Relaxed structures from a DFT study of one Na atom on free-standing monolayer 1H-WS2 with a vacancy of one W and three of its S neighbours (cut from the upper face)

They can include metastable forms and reference structures, such as a clean host or a free molecule. Learned potentials proposed many of the starting structures, and made any amorphous part.

A slab (NaS51W26, net moment 1 μB), relaxed in r2SCAN+rVV10:
78
Lattice="14.2655 8.2362 0 -14.2655 8.2362 0 0 0 17" pbc="T T F"
S -1.62 4.626 6.433
S 1.612 4.621 6.446
S 11.115 10.032 6.448
S 0.042 1.755 6.52
S 4.74 4.54 6.53
S -3.199 7.315 6.538
S 3.176 7.333 6.537
S 6.323 7.309 6.544
S 9.473 7.299 6.468
S -0.007 7.362 6.504
S -11.134 9.942 6.516
S -7.958 10.032 6.547
S -4.78 10.038 6.548
S -1.595 10.07 6.545
S 1.582 10.08 6.549
S -6.364 12.779 6.531
S -3.157 12.769 6.507
S 0.043 12.842 6.533
S -4.776 4.535 6.557
S -9.555 7.268 6.559
S -6.363 7.283 6.568
S 4.758 10.072 6.57
S 7.93 10.061 6.565
S 3.151 12.844 6.576
S 6.319 12.796 6.596
S -1.278 15.651 6.98
W -1.506 2.789 7.893
W 1.507 2.806 7.935
W -0.007 5.495 8.021
W 11.084 8.144 7.956
W -6.341 5.459 8.141
W -3.171 5.468 8.086
W 3.158 5.483 8.081
W 6.32 5.468 8.094
W -11.112 8.163 8.142
W -7.954 8.208 8.118
W -4.773 8.214 8.118
W -1.6 8.229 8.089
W 1.578 8.236 8.094
W 4.75 8.228 8.118
W 7.928 8.209 8.102
W -9.562 10.948 8.088
W 9.568 10.927 8.092
W -6.367 10.954 8.105
W -3.194 10.962 8.111
W -0.013 10.986 8.111
W 3.161 10.981 8.124
W 6.348 10.961 8.144
W -4.753 13.711 8.069
W -1.618 13.672 8.055
W 1.558 13.721 8.149
W 4.723 13.722 8.154
S 1.187 15.782 9.134
S -2.902 1.692 9.551
S 2.983 1.834 9.604
S -1.528 4.507 9.58
S 1.516 4.546 9.596
S -0.013 7.293 9.629
S 9.574 7.298 9.619
S -6.344 12.802 9.644
S -4.715 4.516 9.668
S 4.725 4.543 9.651
S -9.557 7.34 9.708
S -6.354 7.301 9.689
S -3.168 7.29 9.661
S 3.152 7.3 9.662
S 6.343 7.295 9.668
S 7.98 10.029 9.673
S -7.976 10.056 9.663
S -4.78 10.05 9.676
S -1.598 10.051 9.666
S 1.564 10.056 9.67
S 4.747 10.051 9.694
S -3.192 12.826 9.656
S 3.097 12.813 9.704
S 6.334 12.791 9.709
S -0.071 12.856 9.683
Na -0.002 1.583 10.567

A slab (NaS51W26, net moment 1 μB), relaxed in r2SCAN+rVV10:
78
Lattice="14.2655 8.2362 0 -14.2655 8.2362 0 0 0 17" pbc="T T F"
S -3.163 1.825 5.973
S -1.606 4.601 5.991
S 1.622 4.598 6.012
S 9.489 7.324 6
S -3.154 12.777 6.027
S -4.769 4.561 6.087
S 4.751 4.563 6.073
S -9.552 7.288 6.095
S -6.355 7.306 6.097
S -3.183 7.325 6.07
S 0.003 7.347 6.052
S 3.18 7.338 6.076
S 6.332 7.327 6.073
S -11.111 9.977 6.073
S -7.942 10.056 6.082
S -4.767 10.052 6.078
S -1.581 10.077 6.074
S 1.587 10.085 6.081
S 4.758 10.085 6.098
S 7.93 10.078 6.089
S -6.351 12.799 6.062
S 6.327 12.813 6.119
S 0.062 12.858 6.065
S 3.163 12.861 6.099
S 0.068 1.633 6.3
S -1.311 15.629 6.441
W -1.551 2.766 7.471
W 1.556 2.808 7.533
W 11.096 8.206 7.484
W -4.705 2.715 7.624
W 4.736 2.737 7.637
W -3.162 5.484 7.624
W 0.003 5.486 7.582
W 3.169 5.499 7.632
W 6.337 5.491 7.629
W -4.76 8.229 7.648
W -1.589 8.239 7.625
W 1.586 8.244 7.633
W 4.758 8.243 7.65
W 7.936 8.228 7.628
W -6.347 10.975 7.638
W -3.181 10.976 7.638
W -0.003 11 7.639
W -4.738 13.729 7.596
W -1.619 13.689 7.567
W -6.337 5.479 7.666
W -11.116 8.198 7.663
W -7.94 8.232 7.651
W 3.164 10.998 7.653
W 6.35 10.978 7.668
W 4.732 13.73 7.679
W 1.58 13.751 7.669
S -13.04 7.527 8.795
S -2.959 1.718 9.109
S -1.542 4.507 9.129
S 9.592 7.324 9.138
S 3.05 1.856 9.173
S -4.717 4.54 9.199
S 1.54 4.564 9.163
S 4.75 4.574 9.194
S 7.942 4.589 9.176
S -9.54 7.345 9.227
S -6.342 7.319 9.218
S -3.159 7.305 9.196
S -0.006 7.301 9.171
S 3.163 7.321 9.203
S 6.357 7.317 9.2
S 7.976 10.048 9.201
S -7.944 10.075 9.203
S -4.761 10.066 9.206
S -1.586 10.067 9.195
S 1.568 10.073 9.201
S 4.752 10.069 9.221
S -3.176 12.844 9.179
S 3.106 12.831 9.231
S 6.343 12.804 9.234
S -0.059 12.88 9.199
Na -11.565 8.004 11.027

A slab (NaS51W26, net moment 1 μB), relaxed in r2SCAN+rVV10:
78
Lattice="14.2655 8.2362 0 -14.2655 8.2362 0 0 0 17" pbc="T T F"
S 9.441 7.332 6.438
S -3.14 1.836 6.452
S -1.594 4.623 6.472
S 1.62 4.591 6.51
S 4.739 4.588 6.549
S 7.878 4.568 6.507
S -3.177 7.347 6.547
S 0.008 7.364 6.535
S 6.322 7.355 6.542
S -11.108 10.019 6.536
S -4.771 10.062 6.54
S -1.57 10.103 6.534
S -3.203 12.772 6.451
S 0.079 12.913 6.52
S -1.505 15.566 6.529
S -7.931 4.607 6.6
S -4.757 4.58 6.569
S -9.557 7.327 6.58
S -6.353 7.321 6.574
S 3.173 7.362 6.552
S -7.947 10.069 6.553
S 1.589 10.118 6.551
S 4.767 10.11 6.572
S 7.94 10.111 6.562
S 3.185 12.883 6.563
S 0.064 1.524 6.98
W 11.089 8.152 7.897
W -1.685 13.77 7.94
W -1.52 2.806 7.96
W 9.495 5.5 8.025
W -4.689 2.728 8.096
W 1.607 2.807 8.057
W 4.737 2.76 8.114
W -6.327 5.5 8.148
W -3.154 5.507 8.105
W 0.006 5.502 8.071
W 3.166 5.527 8.114
W 6.33 5.513 8.093
W -7.939 8.25 8.127
W -4.759 8.25 8.121
W -1.584 8.27 8.098
W 1.586 8.278 8.109
W 4.756 8.268 8.122
W 7.935 8.253 8.09
W -6.352 10.993 8.098
W -3.178 11.002 8.085
W -0.005 11.049 8.092
W 3.171 11.026 8.122
W 6.358 11.004 8.145
W 1.63 13.783 8.146
W -9.531 5.527 8.158
W -11.113 8.269 8.152
S -13.083 7.558 9.138
S -1.542 4.538 9.622
S 7.934 4.606 9.633
S -0.003 7.334 9.647
S 9.589 7.312 9.585
S 11.34 9.91 9.555
S -3.187 12.893 9.6
S -0.105 12.977 9.609
S 3.087 1.876 9.686
S -7.92 4.597 9.713
S -4.704 4.553 9.677
S 1.552 4.592 9.659
S 4.753 4.6 9.669
S -6.34 7.342 9.697
S -3.155 7.337 9.671
S 6.359 7.34 9.666
S -9.557 7.389 9.708
S 3.163 7.355 9.68
S -7.936 10.096 9.673
S -4.755 10.099 9.666
S -1.581 10.114 9.654
S 1.56 10.12 9.667
S 4.756 10.094 9.693
S 7.988 10.067 9.672
S 3.121 12.848 9.712
Na 12.882 7.458 10.562

A slab (NaS51W26, net moment 1 μB), relaxed in r2SCAN+rVV10:
78
Lattice="14.2655 8.2362 0 -14.2655 8.2362 0 0 0 17" pbc="T T F"
Na -13.083 7.565 6.404
S -3.179 1.835 7.314
S -1.608 4.604 7.34
S 9.478 7.326 7.342
S -4.769 4.566 7.437
S 1.618 4.594 7.362
S 4.742 4.553 7.418
S -6.353 7.305 7.447
S -3.182 7.329 7.418
S 0.002 7.347 7.4
S 3.177 7.337 7.422
S 6.328 7.326 7.418
S -11.136 9.946 7.425
S -7.946 10.048 7.426
S -4.766 10.053 7.423
S -1.574 10.089 7.419
S 1.59 10.093 7.426
S 4.762 10.085 7.447
S 7.925 10.081 7.437
S -6.359 12.797 7.402
S -3.163 12.777 7.369
S 0.08 12.901 7.424
S -7.932 4.578 7.475
S -9.549 7.281 7.458
S 3.183 12.865 7.458
S 0.06 1.647 7.647
S -1.37 15.61 7.698
W -1.571 2.768 8.822
W 11.082 8.215 8.827
W 1.564 2.81 8.895
W 0.001 5.484 8.931
W -4.746 13.73 8.935
W -1.64 13.706 8.906
W -4.711 2.719 8.971
W -9.519 5.495 9.043
W -6.333 5.482 9.02
W -3.16 5.487 8.972
W 3.163 5.495 8.978
W 6.33 5.486 8.97
W -7.938 8.231 9.002
W -4.759 8.231 8.995
W -1.587 8.246 8.97
W 1.584 8.249 8.978
W 4.757 8.241 8.995
W 7.933 8.228 8.973
W -9.541 10.958 8.98
W -6.353 10.974 8.979
W -3.179 10.984 8.981
W 0.004 11.017 8.982
W 3.168 10.995 9.002
W 6.351 10.978 9.02
W 1.622 13.775 9.049
W -11.117 8.168 9.053
S -13.017 7.519 10.181
S -2.969 1.719 10.456
S 3.045 1.847 10.53
S -1.544 4.508 10.479
S 1.539 4.566 10.518
S 4.744 4.561 10.535
S 7.935 4.588 10.517
S -3.156 7.312 10.543
S -0.006 7.305 10.516
S 3.161 7.321 10.547
S 6.353 7.312 10.544
S 9.588 7.321 10.482
S -7.949 10.076 10.547
S -4.761 10.073 10.549
S -1.579 10.08 10.537
S 1.566 10.08 10.547
S -3.184 12.853 10.523
S -0.071 12.903 10.54
S -4.713 4.542 10.55
S -7.911 4.567 10.594
S -6.338 7.323 10.571
S -9.532 7.35 10.596
S 7.975 10.046 10.551
S 4.753 10.063 10.571
S 3.129 12.817 10.594

A slab (NaS51W26, net moment 1 μB), relaxed in r2SCAN+rVV10:
78
Lattice="14.2655 8.2362 0 -14.2655 8.2362 0 0 0 17" pbc="T T F"
Na 12.823 8.893 5.968
S -3.154 1.827 7.782
S -1.602 4.63 7.774
S 1.634 4.616 7.794
S 9.475 7.31 7.801
S 0.008 7.361 7.844
S -11.105 9.985 7.846
S -3.15 12.779 7.844
S 0.073 1.771 7.893
S -4.769 4.561 7.883
S 4.758 4.56 7.867
S -9.541 7.297 7.889
S -6.347 7.303 7.896
S -3.182 7.326 7.872
S 3.186 7.341 7.873
S 6.331 7.324 7.878
S -7.931 10.048 7.879
S -4.762 10.051 7.884
S -1.581 10.078 7.88
S 1.593 10.086 7.881
S 4.763 10.084 7.897
S 7.924 10.075 7.889
S -6.349 12.795 7.869
S 0.052 12.849 7.859
S 6.326 12.817 7.921
S 3.16 12.859 7.901
S -1.311 15.637 8.286
W -1.51 2.803 9.248
W 1.562 2.814 9.304
W 11.072 8.169 9.298
W -3.156 5.478 9.418
W 0.009 5.494 9.363
W 3.17 5.496 9.422
W 6.335 5.486 9.43
W -7.935 8.226 9.448
W -1.584 8.238 9.425
W 1.591 8.245 9.43
W 7.934 8.226 9.433
W -9.531 10.964 9.422
W -6.347 10.97 9.441
W -3.179 10.975 9.447
W 0.002 10.997 9.441
W 9.556 10.951 9.415
W -4.743 13.727 9.407
W -1.604 13.669 9.392
W -9.535 5.508 9.477
W -6.333 5.479 9.466
W -11.102 8.206 9.463
W -4.758 8.226 9.451
W 4.759 8.243 9.45
W 3.17 10.996 9.451
W 6.35 10.98 9.468
W 1.565 13.741 9.469
S -13.097 7.588 10.371
S -2.932 1.728 10.876
S 3.033 1.855 10.948
S -1.52 4.51 10.922
S 1.538 4.553 10.945
S -4.712 4.532 10.995
S -7.927 4.577 11.032
S 4.744 4.559 10.987
S 7.935 4.581 10.982
S -6.342 7.314 11.021
S -3.154 7.298 10.995
S 0.002 7.299 10.966
S 3.164 7.315 11
S 6.352 7.314 11.002
S 9.577 7.317 10.958
S -9.553 7.364 11.032
S -7.951 10.068 10.999
S -4.762 10.061 11.012
S -1.58 10.062 11
S 1.577 10.07 11.001
S 4.755 10.07 11.023
S 7.98 10.052 11.001
S -3.18 12.838 10.994
S 3.105 12.836 11.027
S -0.049 12.871 11.014

A slab (NaS51W26, net moment 1 μB), relaxed in r2SCAN+rVV10:
78
Lattice="14.2655 8.2362 0 -14.2655 8.2362 0 0 0 17" pbc="T T F"
Na -1.575 13.853 5.9
S -3.156 1.827 7.85
S 9.464 7.327 7.845
S -1.597 4.6 7.871
S 1.619 4.57 7.909
S 4.743 4.569 7.946
S 7.89 4.559 7.912
S -3.179 7.326 7.94
S 0.008 7.333 7.93
S 3.178 7.336 7.945
S 6.328 7.334 7.937
S -11.108 10.006 7.929
S -4.768 10.046 7.939
S -7.94 10.056 7.948
S -1.571 10.075 7.928
S 1.599 10.082 7.94
S -3.196 12.761 7.872
S 0.074 12.87 7.919
S -7.933 4.59 7.987
S -4.761 4.57 7.959
S -9.553 7.311 7.969
S -6.351 7.308 7.964
S 4.769 10.087 7.96
S 7.936 10.093 7.952
S 3.183 12.86 7.955
S -1.475 15.571 7.982
S 0.055 1.528 8.389
W 11.089 8.174 9.325
W -1.553 2.782 9.366
W 9.504 5.496 9.434
W -1.653 13.732 9.383
W -4.702 2.722 9.49
W 4.74 2.74 9.509
W 1.618 2.787 9.459
W -9.532 5.509 9.543
W -6.332 5.487 9.536
W -3.158 5.492 9.5
W 0.004 5.477 9.471
W 3.168 5.505 9.511
W 6.334 5.496 9.491
W -11.116 8.25 9.538
W -7.935 8.235 9.518
W -4.758 8.232 9.515
W -1.584 8.244 9.49
W 1.589 8.25 9.501
W 4.759 8.248 9.514
W 7.94 8.236 9.484
W -6.346 10.98 9.496
W -3.174 10.98 9.486
W 0.004 11.008 9.484
W 3.173 11 9.511
W 6.354 10.987 9.532
W 1.618 13.765 9.532
S 1.164 15.785 10.471
S -1.552 4.518 11.021
S 7.94 4.593 11.034
S -0.003 7.31 11.042
S 9.594 7.311 10.99
S 11.296 9.922 10.965
S -1.576 10.086 11.049
S -3.178 12.871 11.01
S -0.085 12.922 11.01
S 3.093 1.848 11.082
S -4.714 4.543 11.071
S -7.925 4.581 11.1
S 1.555 4.572 11.057
S 4.756 4.579 11.065
S -6.341 7.325 11.09
S -3.156 7.319 11.066
S 3.167 7.334 11.074
S 6.363 7.325 11.06
S -9.559 7.371 11.094
S -7.932 10.078 11.068
S -4.752 10.079 11.064
S 1.569 10.09 11.059
S 4.757 10.075 11.084
S 7.979 10.053 11.064
S 3.116 12.831 11.096

A slab (NaS51W26, net moment 1 μB), relaxed in r2SCAN+rVV10:
78
Lattice="14.2655 8.2362 0 -14.2655 8.2362 0 0 0 17" pbc="T T F"
Na -1.298 0.923 5.965
S -1.596 4.613 7.803
S 1.621 4.576 7.846
S 9.453 7.309 7.776
S 11.104 10.055 7.784
S -6.373 12.786 7.847
S -3.182 12.751 7.797
S 0.063 12.861 7.849
S -7.94 4.587 7.923
S -4.765 4.573 7.891
S 4.745 4.567 7.882
S -9.559 7.307 7.903
S -6.354 7.306 7.899
S -3.18 7.328 7.88
S 0.008 7.339 7.871
S 3.178 7.335 7.886
S 6.327 7.33 7.875
S -11.104 10.003 7.862
S -4.767 10.044 7.875
S -7.941 10.051 7.883
S -1.572 10.073 7.87
S 1.595 10.081 7.881
S 4.765 10.082 7.899
S 7.929 10.086 7.885
S 3.173 12.851 7.892
S -1.499 15.524 7.897
S 0.066 1.554 8.285
W -1.541 2.8 9.299
W 11.081 8.143 9.251
W -1.658 13.714 9.308
W -4.708 2.722 9.417
W 4.74 2.737 9.443
W 1.623 2.792 9.394
W -3.16 5.489 9.435
W 0.004 5.481 9.409
W 3.169 5.502 9.449
W 6.337 5.49 9.428
W -1.586 8.243 9.433
W 1.589 8.249 9.443
W 7.941 8.231 9.42
W -6.348 10.973 9.433
W -3.177 10.98 9.425
W 0.002 11.009 9.425
W -4.756 13.718 9.366
W -6.336 5.484 9.47
W -11.12 8.247 9.472
W -7.94 8.23 9.453
W -4.762 8.23 9.452
W 4.76 8.245 9.453
W 3.172 10.995 9.451
W 6.351 10.982 9.468
W 1.605 13.749 9.466
W 4.725 13.741 9.479
S 1.142 15.786 10.372
S 9.597 7.298 10.925
S 11.301 9.912 10.878
S -3.177 12.865 10.948
S 3.092 1.844 11.016
S -4.718 4.537 11.003
S -1.551 4.52 10.96
S -7.929 4.578 11.034
S 1.555 4.571 10.996
S 4.759 4.574 11.002
S 7.943 4.586 10.969
S -6.346 7.32 11.025
S -3.161 7.314 11.004
S -0.002 7.31 10.985
S 3.169 7.33 11.014
S 6.366 7.319 10.998
S -9.566 7.366 11.029
S -7.935 10.072 11.003
S -4.755 10.075 11.002
S -1.579 10.084 10.99
S 1.568 10.088 11.002
S 4.758 10.072 11.023
S 7.983 10.052 10.998
S 3.11 12.828 11.035
S -0.092 12.918 10.952

A slab (NaS51W26, net moment 1 μB), relaxed in r2SCAN+rVV10:
78
Lattice="14.2655 8.2362 0 -14.2655 8.2362 0 0 0 17" pbc="T T F"
S 3.152 1.818 6.879
S -0.003 1.871 6.856
S -1.616 4.683 6.87
S 1.612 4.687 6.868
S -9.418 7.289 6.9
S 9.424 7.293 6.907
S 11.107 10.057 6.883
S -3.219 12.756 6.92
S 0 12.817 6.898
S 3.22 12.752 6.916
S -4.746 4.548 6.998
S 4.744 4.547 6.997
S -6.312 7.302 7.015
S 6.312 7.301 7.016
S -3.176 7.352 7.009
S -0.002 7.4 6.976
S 3.175 7.352 7.008
S 4.778 10.049 7.017
S -7.947 10.055 7.004
S -4.78 10.051 7.018
S -1.581 10.091 7.009
S 1.578 10.09 7.009
S 7.944 10.053 7.007
S -6.388 12.778 7
S 6.39 12.775 6.998
S -12.809 7.41 7.189
S 12.822 7.419 7.219
W -1.506 2.84 8.315
W 1.498 2.843 8.308
W -11.032 8.13 8.372
W 11.033 8.141 8.384
W -1.662 13.713 8.397
W 1.664 13.713 8.393
W -3.154 5.491 8.54
W -0.002 5.518 8.473
W 3.152 5.49 8.539
W -9.582 10.933 8.527
W 9.576 10.935 8.531
W -0.001 11.049 8.546
W -4.769 13.717 8.517
W 4.77 13.715 8.513
W -6.312 5.467 8.572
W 6.31 5.467 8.573
W -7.924 8.212 8.558
W -4.755 8.232 8.588
W 4.753 8.231 8.588
W 7.921 8.212 8.561
W -1.585 8.264 8.567
W 1.583 8.264 8.566
W -6.371 10.961 8.576
W -3.187 10.987 8.565
W 3.185 10.987 8.563
W 6.368 10.961 8.576
Na 0.012 0.14 9.802
S -2.872 1.695 9.972
S 2.859 1.684 9.961
S -1.518 4.519 10.029
S 1.515 4.517 10.026
S 0.003 13.093 10.028
S -4.7 4.522 10.112
S 4.696 4.518 10.11
S -9.567 7.296 10.072
S -6.344 7.301 10.14
S -3.152 7.308 10.132
S -0.001 7.31 10.1
S 3.15 7.306 10.131
S 6.341 7.3 10.141
S 9.564 7.298 10.077
S -7.998 10.042 10.118
S 7.992 10.043 10.121
S -4.766 10.072 10.144
S -1.573 10.117 10.124
S 1.571 10.117 10.123
S 4.763 10.072 10.143
S -6.344 12.807 10.116
S 6.342 12.807 10.115
S -3.158 12.869 10.075
S 3.158 12.87 10.072
